Relaxed surfaces of Ag2BeGeS4 (I-4)

Miller indices refer to the conventional cell with roughly a = 5.7 Å, c = 10.0 Å. A slab's termination, or an adsorbate's site, needn't be the most stable one. Unless it was free, the lattice is the bulk crystal's, which may come from another functional.

A (101) slab (6 Ag, 3 Be, 3 Ge and 12 S atoms), relaxed in r2SCAN with the first 8 atoms held:
24
Lattice="5.6679 0 0 -2.834 5.6784 0 0 0 28.2743" pbc="T T F"
S -1.375 3.002 12.112
Be 0 1.435 12.479
S 1.734 5.41 13.084
Ge 2.834 3.567 13.707
S 1.375 1.903 14.018
Ag 2.834 0.021 14.935
S -1.734 3.954 15.613
Ag 0 2.153 16.163
S 1.551 0.095 7.307
S -1.091 2.438 8.014
Be -0.243 4.294 8.183
Ge 0.049 0.687 8.752
S 1.494 4.606 9.193
Ag 2.963 2.638 9.905
S 1.078 1.109 10.738
Ag -0.007 5.014 11.164
S 4.312 0.168 17.043
Be 2.854 4.275 17.356
S 1.754 2.571 18.037
Ge 2.901 0.751 18.665
S -1.36 4.684 18.902
Ag -0.191 2.55 19.56
Ag 2.702 5.523 20.403
S 3.64 1.205 20.721

A (100) slab (8 Ag, 4 Be, 4 Ge and 16 S atoms), relaxed in r2SCAN:
32
Lattice="5.6679 0 0 0 9.8412 0 0 0 25.8204" pbc="T T F"
S 4.617 3.633 7.058
S 1.502 1.091 7.592
Ge 0.009 2.443 8.452
Ag 3.028 4.296 8.729
Be 2.571 0.436 9.122
Ag 5.031 8.274 9.398
S 4.384 0.99 9.779
S 1.799 8.585 10.001
S 1.061 3.722 10.064
S 4.214 6.097 10.34
Ag 2.864 2.437 11.278
Be 5.663 4.931 11.396
Ge 2.82 7.344 11.568
Ag 0.097 9.741 11.75
S 1.25 6.141 12.599
S 4.575 3.689 12.762
S 3.927 8.61 13.058
S 1.584 1.22 13.221
Ag 2.737 4.821 14.07
Ge 0.014 2.423 14.252
Be 2.839 0.011 14.424
Ag 5.638 7.357 14.543
S 4.288 1.176 15.481
S 1.035 3.664 15.819
S 1.773 8.643 15.756
S 4.118 5.91 16.041
Ag 3.471 3.354 16.423
Be 0.263 5.357 16.698
Ag 5.474 9.216 17.091
Ge 2.825 7.364 17.368
S 1.332 6.012 18.228
S 3.885 8.554 18.762

A (101) slab (12 Ag, 6 Be, 6 Ge and 24 S atoms), relaxed in r2SCAN with the first 20 atoms held:
48
Lattice="6.3463 0 0 -1.2842 10.1428 0 0 0 29.1347" pbc="T T F"
S 3.028 3.594 11.562
S -0.788 8.665 11.562
Ag 0.642 2.847 12.112
Ag 3.173 7.918 12.112
S -0.516 4.961 12.972
S 2.015 10.032 12.972
Be 3.815 4.43 13.339
Be 0 9.502 13.339
S 0.251 1.104 13.945
S 2.782 6.175 13.945
Ge 4.457 0.943 14.567
Ge 0.642 6.014 14.567
S 3.62 2.991 14.879
S -0.195 8.063 14.879
Ag 1.284 2.526 15.795
Ag 3.815 7.598 15.795
S 0.497 4.857 16.474
S 3.028 9.929 16.474
Ag 4.457 4.11 17.023
Ag 0.642 9.181 17.023
S 1.901 4.022 8.04
S 4.533 8.742 8.07
Ag 2.951 1.918 8.183
S 5.233 5.03 8.838
S 1.449 9.838 8.889
Be 0.17 3.467 9.011
Be 2.838 8.348 9.029
Ge -0.688 9.754 9.638
Ge 3.208 4.814 9.712
S 6.087 1.721 9.941
S 2.21 6.78 10.074
Ag 3.74 1.223 10.91
Ag -0.202 6.28 10.868
S 3.3 6.226 17.803
S 0.824 1.173 17.88
Be 5.163 0.641 18.258
Be 1.345 5.676 18.311
S 0.23 7.405 18.831
S 4.138 2.369 18.857
Ge 1.984 2.255 19.531
Ge 4.431 7.137 19.541
S 3.538 9.246 19.671
S 1.222 4.296 19.856
Ag 5.091 4.164 20.326
Ag 1.107 9.15 20.358
Ag 6.292 0.182 21.174
S 4.218 6.188 21.418
S 2.03 1.241 21.502

A (121) slab (10 Ag, 5 Be, 5 Ge and 20 S atoms), relaxed in r2SCAN with the first 14 atoms held:
40
Lattice="6.3463 0 0 1.2468 10.1475 0 0 0 26.5263" pbc="T T F"
S 5.559 1.711 11.23
Ag 3.173 0.791 11.349
S 4.867 5.288 11.385
Ag 2.531 4.438 11.962
S 4.029 8.527 12.109
Ge 1.889 8.084 12.576
S 2.015 2.225 13.125
Be 6.346 1.583 13.19
S 1.743 6.149 13.684
Ag 5.704 5.229 13.803
S 7.398 9.726 13.84
Ag 5.062 8.876 14.417
S 5.313 2.817 14.564
Ge 3.173 2.374 15.031
S 6.357 9.969 6.909
S 4.488 3.373 8.245
Ge 4.826 9.451 8.224
S 4.448 7.348 8.696
Be 2.736 2.688 8.915
S 2.074 0.757 8.966
Ag 5.946 0.025 9.26
Ag 2.228 6.479 9.401
S 1.435 4.115 9.55
Ge 5.631 3.638 10.084
Be 5.047 7.263 10.732
S 7.051 7.995 10.674
S 4.54 6.649 15.593
Be 2.511 6.077 15.685
S 3.045 0.464 16.169
S 2.144 3.987 16.204
Ag 1.688 10.073 16.193
S 1.477 7.277 17.014
Ag 6.324 3.053 17.239
Ge 5.712 6.768 17.546
Be 5.647 10.14 17.725
Ag 3.729 4.192 17.94
S 6.033 0.857 18.384
Ag 2.591 9.061 18.63
S 4.993 8.511 18.769
S 5.73 5.005 18.86

A (103) slab (8 Ag, 4 Be, 4 Ge and 16 S atoms), relaxed in r2SCAN with the first 12 atoms held:
32
Lattice="5.6679 0 0 -2.834 9.8232 0 0 0 25.6092" pbc="T T F"
S 1.734 5.605 10.984
Be 2.834 7.382 11.311
S 1.459 8.923 11.776
Ag 0 1.244 12.021
S 3.934 3.079 12.446
Ag 0 4.93 12.731
S -1.459 7.018 12.878
Ge 0 8.615 13.441
S 1.734 0.699 13.823
Be 2.834 2.477 14.15
S 1.459 4.017 14.615
Ag 2.834 6.162 14.86
S 1.227 7.12 7.079
S 4.587 0.793 7.896
Ge 2.256 8.508 8.238
S 4.278 3.942 8.906
Ag 0.079 6.02 9.025
Be -0.251 2.27 9.053
S -1.761 8.003 9.592
Ag 0.161 9.788 9.751
S 1.473 2.019 10.051
Ge 2.862 3.733 10.612
S 1.12 8.023 15.257
S 4.223 2.1 15.731
Ag 0.094 0.029 15.957
Ge 0.02 3.714 16.325
Be -0.39 7.655 16.62
S -1.077 5.678 16.684
Ag 2.387 1.282 17.35
Ag 2.749 4.673 17.814
S -1.361 8.859 17.759
S 0.927 3.216 18.251
